Relaxed crystal structures

CsZnPH4Br4 (Pnma), relaxed in r2SCAN:
{"group": "Pnma", "cell": {"a": 10.277, "b": 7.842, "c": 13.547}, "sites": [["Cs", "4c", 0.9667, 0.25, 0.6685], ["P", "4c", 0.6163, 0.25, 0.4001], ["H", "4c", 0.5201, 0.25, 0.4733], ["H", "4c", 0.5614, 0.25, 0.3054], ["H", "8d", 0.6933, 0.1035, 0.4107], ["Zn", "4c", 0.2382, 0.25, 0.4193], ["Br", "4c", 1.0067, 0.25, 0.3947], ["Br", "4c", 0.3002, 0.25, 0.5923], ["Br", "8d", 0.3366, -0.0026, 0.3512]]}

CsZnPH4Br4 (P21/c), relaxed in r2SCAN:
{"group": "P2_1/c", "cell": {"a": 7.581, "b": 10.486, "c": 15.45, "beta": 118.57}, "sites": [["Cs", "4e", 0.0858, 0.0191, 0.328], ["Zn", "4e", 0.3384, 0.74, 0.0789], ["P", "4e", 0.3107, 0.1246, 0.1081], ["H", "4e", 0.1254, 0.1232, 0.1071], ["H", "4e", 0.3036, 0.0455, 0.0336], ["H", "4e", 0.3547, 0.2496, 0.0934], ["H", "4e", 0.4609, 0.0804, 0.1993], ["Br", "4e", 0.0963, 0.669, 0.6211], ["Br", "4e", 0.2543, 0.6822, 0.4161], ["Br", "4e", 0.3306, 0.1936, 0.8015], ["Br", "4e", 0.3372, 0.5113, 0.0923]]}

ZnZr(PO4)2 (I-4m2), relaxed in r2SCAN:
{"group": "I-4m2", "cell": {"a": 6.562, "c": 5.831}, "sites": [["Zn", "2a", 0, 0, 0], ["P", "2b", 0, 0, 0.5], ["Zr", "2c", 0, 0.5, 0.25], ["P", "2d", 0, 0.5, 0.75], ["O", "8i", 0.1836, 0, 0.6633], ["O", "8i", 0.3203, 0, 0.0792]]}

ZnZr(PO4)2 (I-4m2), relaxed in PBE0:
{"group": "I-4m2", "cell": {"a": 6.573, "c": 5.811}, "sites": [["Zn", "2a", 0, 0, 0], ["P", "2b", 0, 0, 0.5], ["Zr", "2c", 0, 0.5, 0.25], ["P", "2d", 0, 0.5, 0.75], ["O", "8i", 0.1835, 0, 0.6629], ["O", "8i", 0.3216, 0, 0.0786]]}

YZn(PO4)(SO4) (I-4m2), relaxed in r2SCAN:
{"group": "I-4m2", "cell": {"a": 6.852, "c": 5.837}, "sites": [["Zn", "2a", 0, 0, 0], ["P", "2b", 0, 0, 0.5], ["Y", "2c", 0, 0.5, 0.25], ["S", "2d", 0, 0.5, 0.75], ["O", "8i", 0.1741, 0, 0.6687], ["O", "8i", 0.328, 0, 0.0971]]}

ZnSc(PO4)(SO4) (I-4m2), relaxed in r2SCAN:
{"group": "I-4m2", "cell": {"a": 6.601, "c": 5.743}, "sites": [["Zn", "2a", 0, 0, 0], ["P", "2b", 0, 0, 0.5], ["Sc", "2c", 0, 0.5, 0.25], ["S", "2d", 0, 0.5, 0.75], ["O", "8i", 0.1826, 0, 0.6684], ["O", "8i", 0.3251, 0, 0.0898]]}

ZnBeSc(PO4)F4 (I-4m2), relaxed in r2SCAN:
{"group": "I-4m2", "cell": {"a": 6.502, "c": 5.806}, "sites": [["Zn", "2a", 0, 0, 0], ["P", "2b", 0, 0, 0.5], ["Sc", "2c", 0, 0.5, 0.25], ["Be", "2d", 0, 0.5, 0.75], ["O", "8i", 0.1848, 0, 0.6659], ["F", "8i", 0.3187, 0, 0.0782]]}

ZnIn(PO4)(SO4) (I-4m2), relaxed in r2SCAN:
{"group": "I-4m2", "cell": {"a": 6.645, "c": 5.817}, "sites": [["Zn", "2a", 0, 0, 0], ["P", "2b", 0, 0, 0.5], ["In", "2c", 0, 0.5, 0.25], ["S", "2d", 0, 0.5, 0.75], ["O", "8i", 0.1792, 0, 0.6699], ["O", "8i", 0.3245, 0, 0.0936]]}

LuZn(PO4)(SO4) (I-4m2), relaxed in r2SCAN:
{"group": "I-4m2", "cell": {"a": 6.768, "c": 5.806}, "sites": [["Zn", "2a", 0, 0, 0], ["P", "2b", 0, 0, 0.5], ["Lu", "2c", 0, 0.5, 0.25], ["S", "2d", 0, 0.5, 0.75], ["O", "8i", 0.1768, 0, 0.6686], ["O", "8i", 0.327, 0, 0.0946]]}

LuZnBe(PO4)F4 (I-4m2), relaxed in r2SCAN:
{"group": "I-4m2", "cell": {"a": 6.704, "c": 5.814}, "sites": [["Zn", "2a", 0, 0, 0], ["P", "2b", 0, 0, 0.5], ["Lu", "2c", 0, 0.5, 0.25], ["Be", "2d", 0, 0.5, 0.75], ["O", "8i", 0.1783, 0, 0.6672], ["F", "8i", 0.32, 0, 0.0836]]}

CaLaZn(PO4)F4 (I-4), relaxed in r2SCAN:
{"group": "I-4", "cell": {"a": 5.124, "c": 11.643}, "sites": [["Zn", "2a", 0, 0, 0], ["Ca", "2b", 0, 0, 0.5], ["P", "2c", 0, 0.5, 0.25], ["La", "2d", 0, 0.5, 0.75], ["F", "8g", 0.2926, 0.1548, 0.075], ["O", "8g", 0.7944, 0.3531, 0.1756]]}

CaLaZn(PO4)F4 (C2), relaxed in r2SCAN:
{"group": "I2", "cell": {"a": 4.714, "b": 11.606, "c": 5.554, "beta": 87.99}, "sites": [["Zn", "2a", 0, 0, 0], ["Ca", "2a", 0, 0.4206, 0], ["P", "2b", 0.5, 0.1928, 0], ["La", "2b", 0.5, 0.7041, 0], ["F", "4c", 0.1769, 0.0254, 0.3142], ["F", "4c", 0.7329, 0.8757, 0.1449], ["O", "4c", 0.3141, 0.1191, 0.8318], ["O", "4c", 0.2084, 0.7674, 0.347]]}

LuZnBe(PO4)F4 (Cm), relaxed in r2SCAN:
{"group": "Cm", "cell": {"a": 7.996, "b": 5.363, "c": 6.835, "beta": 86.57}, "sites": [["Lu", "2a", 0, 0, 0], ["Zn", "2a", 0.0007, 0, 0.4669], ["P", "2a", 0.3495, 0, 0.2546], ["Be", "2a", 0.6457, 0, 0.7415], ["O", "2a", 0.2573, 0, 0.0643], ["O", "2a", 0.2384, 0, 0.4416], ["O", "4b", 0.4626, 0.2369, 0.2478], ["F", "2a", 0.7365, 0, 0.9351], ["F", "2a", 0.7707, 0, 0.5671], ["F", "4b", 0.5329, 0.2415, 0.747]]}

LuZnBe(PO4)F4 (Pmma), relaxed in r2SCAN:
{"group": "Pmma", "cell": {"a": 6.68, "b": 6.509, "c": 5.968}, "sites": [["Lu", "2e", 0.25, 0, 0.8669], ["P", "2e", 0.25, 0, 0.3743], ["Zn", "2f", 0.25, 0.5, 0.5859], ["Be", "2f", 0.25, 0.5, 0.1247], ["O", "4k", 0.25, 0.1857, 0.5358], ["O", "4i", 0.4275, 0, 0.2107], ["F", "4k", 0.25, 0.3205, 0.9569], ["F", "4j", 0.4354, 0.5, 0.2865]]}

LuZnBe(PO4)F4 (I-4m2), relaxed in r2SCAN:
{"group": "I-4m2", "cell": {"a": 6.579, "c": 5.931}, "sites": [["Zn", "2a", 0, 0, 0], ["Be", "2b", 0, 0, 0.5], ["Lu", "2c", 0, 0.5, 0.25], ["P", "2d", 0, 0.5, 0.75], ["F", "8i", 0.1798, 0, 0.6643], ["O", "8i", 0.3169, 0, 0.0853]]}
